Relaxed crystal structures

Na6BeO4 (P63mc), relaxed in r2SCAN:
{"group": "P6_3mc", "cell": {"a": 7.203, "c": 5.677}, "sites": [["Be", "2b", "1/3", "2/3", 0.25], ["O", "2b", "1/3", "2/3", 0.5474], ["O", "6c", 0.2018, 0.7982, 0.1497], ["Na", "6c", 0.1448, 0.8552, 0.534], ["Na", "6c", 0.5328, 0.4672, 0.3563]]}

Na7LiO4 (P-43m), relaxed in r2SCAN:
{"group": "P-43m", "cell": {"a": 5.409}, "sites": [["Li", "1a", 0, 0, 0], ["Na", "1b", 0.5, 0.5, 0.5], ["Na", "3c", 0, 0.5, 0.5], ["Na", "3d", 0.5, 0, 0], ["O", "4e", 0.2421, 0.2421, 0.2421]]}

Na8ZrO6 (R-3), relaxed in r2SCAN:
{"group": "R-3", "cell": {"a": 6.261, "c": 16.941}, "sites": [["Zr", "3a", 0, 0, 0], ["O", "18f", 0.2782, -0.014, 0.0731], ["Na", "6c", 0, 0, 0.3414], ["Na", "18f", 0.386, 0.3633, 0.117]]}
